Relaxed structures: I-42d AgAlS2(101) on Pbam PbZrO3(001)

2 cells of AgAlS2(101) on 1 of PbZrO3(001), with [010] along [100]; the film is strained by +3.0% and +0.4% in the plane and −2.0% along its normal. The learned potential PET-MAD placed the film on the substrate, for up to three pairs of terminations. DFT then relaxed up to 6 Å on each side of the interface, with the rest of the substrate held and the rest of the film rigid, and the same atoms of each slab alone.

The interface (16 Ag, 16 Al, 72 O, 24 Pb, 32 S and 24 Zr atoms), relaxed in r2SCAN+rVV10:
184
Lattice="5.8805 0 0 0 11.8044 0 0 0 57.6" pbc="T T F"
Pb 0.816 1.592 7.222
Pb 3.758 4.315 7.222
O 4.185 7.847 7.526
O 1.24 9.854 7.525
Pb 1.85 7.668 7.564
Pb 4.792 10.034 7.559
O 4.606 2.264 7.689
O 1.671 3.641 7.688
O 0.28 0.316 9.115
O 3.228 5.578 9.121
O 0.258 6.092 9.357
O 3.192 11.617 9.353
Zr 4.489 7.271 9.492
Zr 1.544 10.436 9.491
Zr 4.364 1.495 9.626
Zr 1.427 4.406 9.625
O 2.529 8.52 9.631
O 5.467 9.186 9.63
O 2.973 2.888 10.132
O 0.034 3.013 10.13
O 4.71 1.018 11.635
Pb 1.242 1.542 11.613
Pb 4.179 4.365 11.613
O 1.774 4.884 11.636
O 4.12 7.146 11.555
Pb 1.685 7.46 11.623
Pb 4.629 10.252 11.626
O 1.182 10.557 11.554
O 0.182 2.816 13.397
O 3.122 3.086 13.397
O 2.759 8.718 13.397
O 5.699 8.989 13.397
Zr 4.36 1.469 13.662
Zr 1.42 4.433 13.662
Zr 4.46 7.371 13.662
Zr 1.52 10.335 13.662
O 2.94 0 13.842
O 0 5.902 13.842
O 0 0 14.05
O 2.94 5.902 14.05
Pb 1.189 1.45 15.707
O 4.562 1.858 15.707
O 1.622 4.045 15.707
Pb 4.129 4.452 15.707
Pb 1.752 7.352 15.707
O 4.259 7.76 15.707
O 1.319 9.947 15.707
Pb 4.692 10.354 15.707
O 0 0 17.365
O 2.94 5.902 17.365
O 2.94 0 17.572
O 0 5.902 17.572
Zr 4.36 1.469 17.753
Zr 1.42 4.433 17.753
Zr 4.46 7.371 17.753
Zr 1.52 10.335 17.753
O 0.182 2.816 18.018
O 3.122 3.086 18.018
O 2.759 8.718 18.018
O 5.699 8.989 18.018
O 4.705 1.11 19.804
Pb 1.231 1.52 19.804
Pb 4.172 4.382 19.804
O 1.764 4.792 19.804
O 4.116 7.013 19.804
Pb 1.709 7.422 19.804
Pb 4.649 10.284 19.804
O 1.176 10.694 19.804
O 0.182 2.816 21.59
O 3.122 3.086 21.59
O 2.759 8.718 21.59
O 5.699 8.989 21.59
Zr 4.36 1.469 21.855
Zr 1.42 4.433 21.855
Zr 4.46 7.371 21.855
Zr 1.52 10.335 21.855
O 2.94 0 22.035
O 0 5.902 22.035
O 0 0 22.242
O 2.94 5.902 22.242
Pb 1.189 1.45 23.9
O 4.562 1.858 23.9
O 1.622 4.045 23.9
Pb 4.129 4.452 23.9
Pb 1.752 7.352 23.9
O 4.259 7.76 23.9
O 1.319 9.947 23.9
Pb 4.692 10.354 23.9
O 0 0 25.558
O 2.94 5.902 25.558
O 0.006 5.902 25.78
O 2.963 11.802 25.753
Zr 1.434 4.436 25.939
Zr 4.451 7.371 25.945
Zr 1.526 10.345 25.931
Zr 4.396 1.474 25.951
O 0.177 2.84 26.208
O 3.112 3.064 26.233
O 2.779 8.742 26.196
O 5.722 8.96 26.199
O 4.707 1.077 28.03
Pb 1.422 1.577 27.999
Pb 4.245 4.356 28.046
O 1.775 4.818 28.027
O 4.079 6.98 28.004
Pb 1.626 7.433 27.974
Pb 4.599 10.297 27.96
O 1.135 10.734 27.971
O 0.173 2.855 29.487
O 2.841 8.77 29.614
O 5.756 8.954 29.641
O 3.046 2.974 29.659
O 0.047 5.984 29.88
Zr 4.51 7.443 29.947
Zr 1.613 10.334 29.917
O 2.996 11.8 29.937
Zr 4.401 1.487 29.974
Zr 1.358 4.45 29.962
O 2.966 5.727 30.71
O 0.015 0.059 30.786
S 5.108 3.805 32.086
Al 3.593 5.492 32.336
S 1.68 9.752 32.428
Al 0.517 11.71 32.473
S 4.657 7.516 32.732
S 1.892 1.649 32.895
Al 3.529 9.327 33.618
Al 0.698 3.353 33.696
S 2.095 5.126 33.99
S 4.862 11.111 34.041
Ag 0.533 7.105 34.624
Ag 3.44 1.3 34.864
S 5.335 2.903 35.508
S 2.4 8.736 35.482
Ag 0.608 10.514 35.981
Ag 3.585 4.712 36.063
S 5.106 6.653 36.841
S 2.084 0.678 36.909
Al 0.671 2.393 37.313
Al 3.611 8.295 37.313
S 1.851 4.227 37.906
S 4.791 10.13 37.906
Al 3.612 0.156 38.509
Al 0.672 6.058 38.509
S 5.07 1.841 38.927
S 2.129 7.743 38.927
Ag 3.632 3.814 39.712
Ag 0.692 9.717 39.712
S 5.338 5.619 40.355
S 2.398 11.521 40.355
Ag 0.693 1.531 40.988
Ag 3.634 7.434 40.988
S 2.135 3.497 41.78
S 5.076 9.399 41.78
Al 0.671 5.175 42.202
Al 3.611 11.077 42.202
S 4.791 1.107 42.795
S 1.851 7.01 42.795
Al 3.612 2.938 43.399
Al 0.672 8.841 43.399
S 5.07 4.623 43.817
S 2.129 10.525 43.817
Ag 0.692 0.695 44.602
Ag 3.632 6.597 44.602
S 2.398 2.499 45.245
S 5.338 8.401 45.245
Ag 0.655 4.274 45.905
Ag 3.595 10.176 45.905
S 5.077 0.327 46.66
S 2.137 6.23 46.66
Al 3.606 1.995 47.08
Al 0.665 7.897 47.08
S 4.76 3.841 47.717
S 1.82 9.743 47.717
Al 3.516 5.635 48.4
Al 0.576 11.537 48.4
S 2.003 1.529 48.637
S 4.944 7.431 48.637
Ag 0.978 3.827 49.085
Ag 3.918 9.73 49.085
Ag 3.779 0.64 49.922
Ag 0.839 6.542 49.922
S 2.671 5.151 50.382
S 5.612 11.053 50.382

The strained slab of I-42d AgAlS2(101) alone (16 Ag, 16 Al and 32 S atoms), relaxed in r2SCAN+rVV10:
64
Lattice="5.8805 0 0 0 11.8044 0 0 0 32" pbc="T T F"
S 5.024 3.858 6.823
S 2.084 9.759 6.823
S 1.893 1.563 7.642
S 4.833 7.465 7.642
Al 3.959 5.453 7.814
Al 1.02 11.355 7.814
Al 0.645 3.294 8.349
Al 3.585 9.197 8.349
S 2.029 5.096 8.833
S 4.969 10.998 8.832
Ag 3.532 1.241 9.56
Ag 0.592 7.143 9.56
S 5.367 2.879 10.26
S 2.426 8.782 10.261
Ag 3.596 4.664 10.81
Ag 0.656 10.566 10.81
S 2.137 0.718 11.673
S 5.077 6.62 11.673
Al 0.686 2.403 12.1
Al 3.626 8.305 12.1
S 1.866 4.237 12.693
S 4.806 10.139 12.693
Al 3.626 0.166 13.296
Al 0.686 6.068 13.296
S 5.084 1.851 13.714
S 2.144 7.753 13.714
Ag 3.646 3.824 14.499
Ag 0.706 9.727 14.499
S 5.353 5.629 15.143
S 2.413 11.531 15.143
Ag 0.708 1.541 15.775
Ag 3.648 7.444 15.775
S 2.15 3.507 16.567
S 5.09 9.409 16.567
Al 0.686 5.185 16.989
Al 3.626 11.087 16.989
S 4.806 1.117 17.582
S 1.866 7.02 17.582
Al 3.626 2.948 18.186
Al 0.686 8.851 18.186
S 5.084 4.633 18.604
S 2.144 10.535 18.604
Ag 0.706 0.705 19.389
Ag 3.646 6.607 19.389
S 2.413 2.509 20.032
S 5.353 8.411 20.032
Ag 0.669 4.284 20.692
Ag 3.61 10.186 20.692
S 5.091 0.337 21.447
S 2.151 6.24 21.447
Al 3.62 2.005 21.867
Al 0.68 7.907 21.867
S 4.775 3.851 22.504
S 1.835 9.753 22.504
Al 3.53 5.645 23.187
Al 0.59 11.547 23.187
S 2.018 1.538 23.424
S 4.958 7.441 23.424
Ag 0.993 3.837 23.872
Ag 3.933 9.74 23.872
Ag 3.794 0.65 24.709
Ag 0.854 6.552 24.709
S 2.686 5.161 25.169
S 5.626 11.063 25.169

The interface (16 Ag, 16 Al, 72 O, 24 Pb, 32 S and 24 Zr atoms), relaxed in r2SCAN+rVV10:
184
Lattice="5.8805 0 0 0 11.8044 0 0 0 56" pbc="T T F"
Pb 1.123 1.361 6.532
Pb 4.069 4.543 6.539
Pb 1.805 7.257 6.547
Pb 4.75 10.448 6.546
O 4.814 0.945 6.67
O 1.878 4.953 6.671
O 3.997 6.843 6.673
O 1.06 10.867 6.672
O 5.556 9.095 8.347
O 0.334 2.697 8.352
O 3.272 3.201 8.35
O 2.614 8.608 8.352
Zr 4.384 1.483 8.637
Zr 1.443 4.419 8.637
Zr 4.435 7.383 8.636
Zr 1.496 10.324 8.637
O 5.875 5.896 8.705
O 2.944 11.802 8.707
O 2.935 5.903 9.175
O 5.878 11.8 9.176
Pb 1.174 1.439 10.711
O 4.551 1.85 10.7
O 1.608 4.05 10.7
Pb 4.113 4.468 10.712
Pb 1.763 7.347 10.714
O 4.275 7.749 10.699
O 1.337 9.956 10.7
Pb 4.701 10.369 10.714
O 0 0 12.364
O 2.94 5.902 12.364
O 2.94 0 12.571
O 0 5.902 12.571
Zr 4.36 1.469 12.751
Zr 1.42 4.433 12.751
Zr 4.46 7.371 12.751
Zr 1.52 10.335 12.751
O 0.182 2.816 13.016
O 3.122 3.086 13.016
O 2.759 8.718 13.016
O 5.699 8.989 13.016
O 4.705 1.11 14.802
Pb 1.231 1.52 14.802
Pb 4.172 4.382 14.802
O 1.764 4.792 14.802
O 4.116 7.013 14.802
Pb 1.709 7.422 14.802
Pb 4.649 10.284 14.802
O 1.176 10.694 14.802
O 0.182 2.816 16.588
O 3.122 3.086 16.588
O 2.759 8.718 16.588
O 5.699 8.989 16.588
Zr 4.36 1.469 16.854
Zr 1.42 4.433 16.854
Zr 4.46 7.371 16.854
Zr 1.52 10.335 16.854
O 2.94 0 17.034
O 0 5.902 17.034
O 0 0 17.241
O 2.94 5.902 17.241
Pb 1.189 1.45 18.899
O 4.562 1.858 18.899
O 1.622 4.045 18.899
Pb 4.129 4.452 18.899
Pb 1.752 7.352 18.899
O 4.259 7.76 18.899
O 1.319 9.947 18.899
Pb 4.692 10.354 18.899
O 0 0 20.556
O 2.94 5.902 20.556
O 2.94 0 20.763
O 0 5.902 20.763
Zr 4.36 1.469 20.944
Zr 1.42 4.433 20.944
Zr 4.46 7.371 20.944
Zr 1.52 10.335 20.944
O 0.182 2.816 21.209
O 3.122 3.086 21.209
O 2.759 8.718 21.209
O 5.699 8.989 21.209
O 4.705 1.11 22.995
Pb 1.231 1.52 22.995
Pb 4.172 4.382 22.995
O 1.764 4.792 22.995
O 4.116 7.013 22.995
Pb 1.709 7.422 22.995
Pb 4.649 10.284 22.995
O 1.176 10.694 22.995
O 0.142 2.864 24.681
O 2.789 8.764 24.68
O 3.09 3.062 24.845
O 5.752 8.961 24.806
Zr 4.409 1.49 25.034
Zr 1.436 4.439 25.042
Zr 4.432 7.398 25.026
Zr 1.522 10.347 25.042
O 5.8 5.873 25.218
O 3.034 11.777 25.227
O 0.092 0.054 25.439
O 2.863 5.941 25.417
Pb 1.676 7.344 27.026
Pb 1.294 1.411 27.107
O 4.7 1.91 27.119
O 1.188 4.059 27.101
Pb 4.432 4.488 27.105
O 4.091 7.827 27.062
O 1.705 9.972 27.122
Pb 4.482 10.446 27.14
O 3.111 11.746 28.576
O 0.097 0.058 28.742
O 5.793 5.86 28.712
O 2.829 6.02 28.71
O 3.037 3.106 28.971
Zr 1.542 4.514 29.035
Zr 4.558 7.408 29.006
O 0.013 8.92 29.032
Zr 4.296 1.528 29.056
Zr 1.478 10.37 29.061
O 0.051 2.822 29.796
O 2.933 8.949 29.883
S 2.177 0.91 31.173
Al 0.659 2.59 31.432
S 4.619 6.844 31.52
Al 3.453 8.798 31.565
S 1.72 4.612 31.832
S 4.827 10.545 31.983
Al 0.588 6.418 32.714
Al 3.639 0.446 32.788
S 5.039 2.217 33.08
S 1.92 8.203 33.137
Ag 3.475 4.195 33.719
Ag 0.496 10.198 33.952
S 5.337 5.828 34.576
S 2.393 11.8 34.598
Ag 3.547 7.608 35.075
Ag 0.644 1.804 35.156
S 2.164 3.745 35.934
S 5.023 9.577 36
Al 0.669 5.388 36.405
Al 3.61 11.29 36.405
S 4.789 1.32 36.998
S 1.849 7.222 36.998
Al 3.61 3.151 37.601
Al 0.67 9.053 37.601
S 5.068 4.836 38.019
S 2.127 10.738 38.019
Ag 0.69 0.907 38.804
Ag 3.63 6.809 38.804
S 2.396 2.711 39.447
S 5.336 8.614 39.447
Ag 0.691 4.526 40.08
Ag 3.632 10.428 40.08
S 5.074 0.589 40.872
S 2.133 6.492 40.872
Al 3.61 2.268 41.294
Al 0.669 8.17 41.294
S 4.789 4.102 41.887
S 1.849 10.005 41.887
Al 0.67 0.031 42.491
Al 3.61 5.933 42.491
S 2.127 1.716 42.909
S 5.068 7.618 42.909
Ag 0.69 3.69 43.694
Ag 3.63 9.592 43.694
S 2.396 5.494 44.337
S 5.336 11.396 44.337
Ag 3.593 1.367 44.997
Ag 0.653 7.269 44.997
S 5.075 3.322 45.752
S 2.135 9.225 45.752
Al 3.604 4.99 46.172
Al 0.663 10.892 46.172
S 1.818 0.934 46.809
S 4.758 6.836 46.809
Al 0.574 2.728 47.492
Al 3.514 8.63 47.492
S 2.002 4.524 47.729
S 4.942 10.426 47.729
Ag 3.916 0.92 48.177
Ag 0.976 6.822 48.177
Ag 3.777 3.635 49.014
Ag 0.837 9.537 49.014
S 5.609 2.244 49.474
S 2.669 8.146 49.474

The interface (16 Ag, 16 Al, 72 O, 24 Pb, 32 S and 24 Zr atoms), relaxed in r2SCAN+rVV10:
184
Lattice="5.8805 0 0 0 11.8044 0 0 0 57.6" pbc="T T F"
O 0.055 2.835 7.233
O 2.994 3.064 7.235
O 2.888 8.742 7.231
O 5.832 8.959 7.221
O 2.938 0.002 7.508
Zr 4.312 1.585 7.535
Zr 1.372 4.317 7.537
O 5.872 5.895 7.513
Zr 4.505 7.492 7.535
Zr 1.564 10.216 7.538
O 2.937 5.903 7.818
O 0.001 11.802 7.818
Pb 1.255 1.322 9.333
Pb 4.201 4.589 9.33
Pb 1.68 7.224 9.342
Pb 4.617 10.495 9.349
O 4.401 1.775 9.475
O 1.453 4.12 9.476
O 4.426 7.681 9.475
O 1.484 10.019 9.477
O 0.002 0 11.072
O 2.937 5.905 11.069
O 5.878 5.901 11.411
O 2.945 11.802 11.408
Zr 4.368 1.481 11.551
Zr 1.427 4.426 11.55
Zr 4.452 7.381 11.55
Zr 1.513 10.328 11.551
O 0.182 2.816 11.808
O 3.122 3.086 11.808
O 2.759 8.718 11.808
O 5.699 8.989 11.808
O 4.705 1.11 13.594
Pb 1.231 1.52 13.594
Pb 4.172 4.382 13.594
O 1.764 4.792 13.594
O 4.116 7.013 13.594
Pb 1.709 7.422 13.594
Pb 4.649 10.284 13.594
O 1.176 10.694 13.594
O 0.182 2.816 15.38
O 3.122 3.086 15.38
O 2.759 8.718 15.38
O 5.699 8.989 15.38
Zr 4.36 1.469 15.645
Zr 1.42 4.433 15.645
Zr 4.46 7.371 15.645
Zr 1.52 10.335 15.645
O 2.94 0 15.825
O 0 5.902 15.825
O 0 0 16.032
O 2.94 5.902 16.032
Pb 1.189 1.45 17.69
O 4.562 1.858 17.69
O 1.622 4.045 17.69
Pb 4.129 4.452 17.69
Pb 1.752 7.352 17.69
O 4.259 7.76 17.69
O 1.319 9.947 17.69
Pb 4.692 10.354 17.69
O 0 0 19.348
O 2.94 5.902 19.348
O 2.94 0 19.555
O 0 5.902 19.555
Zr 4.36 1.469 19.735
Zr 1.42 4.433 19.735
Zr 4.46 7.371 19.735
Zr 1.52 10.335 19.735
O 0.182 2.816 20.001
O 3.122 3.086 20.001
O 2.759 8.718 20.001
O 5.699 8.989 20.001
O 4.705 1.11 21.787
Pb 1.231 1.52 21.787
Pb 4.172 4.382 21.787
O 1.764 4.792 21.787
O 4.116 7.013 21.787
Pb 1.709 7.422 21.787
Pb 4.649 10.284 21.787
O 1.176 10.694 21.787
O 0.182 2.816 23.573
O 3.122 3.086 23.573
O 2.759 8.718 23.573
O 5.699 8.989 23.573
Zr 4.36 1.469 23.838
Zr 1.42 4.433 23.838
Zr 4.46 7.371 23.838
Zr 1.52 10.335 23.838
O 2.94 0 24.018
O 0 5.902 24.018
O 0 0 24.225
O 2.94 5.902 24.225
O 1.629 3.965 25.838
Pb 1.732 7.344 25.812
Pb 1.15 1.534 25.922
O 4.569 1.73 25.909
Pb 4.119 4.487 25.926
O 4.244 7.822 25.868
Pb 4.678 10.414 25.851
O 1.372 10.041 25.95
O 2.835 5.964 27.331
O 5.793 5.869 27.611
O 5.74 11.644 27.741
Zr 1.366 4.492 27.881
Zr 4.425 7.4 27.945
O 2.797 0.1 28.039
Zr 4.322 1.533 27.991
O 0.301 2.72 28.029
Zr 1.479 10.285 27.961
O 3.256 3.284 28.169
O 2.796 8.775 28.291
O 5.762 8.923 28.322
O 1.687 4.877 29.848
O 3.942 6.65 29.772
O 4.839 1.172 29.904
Pb 1.177 1.536 29.912
Pb 4.632 10.622 29.878
Pb 1.722 7.261 30.023
Pb 3.846 4.452 30.13
O 1.113 10.731 30.423
S 3.106 8.79 32.071
Al 1.681 10.545 32.078
S 0.181 2.887 32.339
S 2.905 0.569 32.761
S 5.864 6.534 32.928
Al 5.035 4.533 33.293
Al 4.651 8.344 33.605
Al 1.791 2.238 33.714
S 0.218 10.071 33.812
S 3.051 4.142 34.167
Ag 4.52 0.104 34.681
Ag 1.684 6.309 34.805
S 0.535 1.783 35.529
S 3.527 7.878 35.507
Ag 1.633 9.642 35.918
Ag 4.733 3.653 36.053
S 0.303 5.615 36.887
S 3.241 11.516 36.883
Al 1.792 1.394 37.325
Al 4.732 7.296 37.325
S 2.971 3.228 37.918
S 0.031 9.13 37.918
Al 1.792 5.059 38.522
Al 4.732 10.961 38.522
S 0.309 0.842 38.94
S 3.25 6.744 38.94
Ag 4.752 2.815 39.725
Ag 1.812 8.717 39.725
S 0.578 4.62 40.368
S 3.518 10.522 40.368
Ag 1.814 0.532 41
Ag 4.754 6.434 41
S 3.256 2.497 41.793
S 0.315 8.4 41.793
Al 1.792 4.176 42.215
Al 4.732 10.078 42.215
S 0.031 0.108 42.808
S 2.971 6.01 42.808
Al 4.732 1.939 43.411
Al 1.792 7.841 43.411
S 0.309 3.624 43.829
S 3.25 9.526 43.829
Ag 4.752 5.598 44.614
Ag 1.812 11.5 44.614
S 3.518 1.5 45.258
S 0.578 7.402 45.258
Ag 1.775 3.275 45.918
Ag 4.715 9.177 45.918
S 3.257 5.23 46.672
S 0.317 11.133 46.672
Al 4.726 0.996 47.092
Al 1.786 6.898 47.092
S 0 2.842 47.729
S 2.941 8.744 47.729
Al 4.636 4.636 48.412
Al 1.696 10.538 48.412
S 3.124 0.529 48.65
S 0.184 6.432 48.65
Ag 2.098 2.828 49.098
Ag 5.039 8.73 49.098
Ag 1.959 5.543 49.935
Ag 4.9 11.445 49.935
S 3.792 4.152 50.394
S 0.851 10.054 50.394
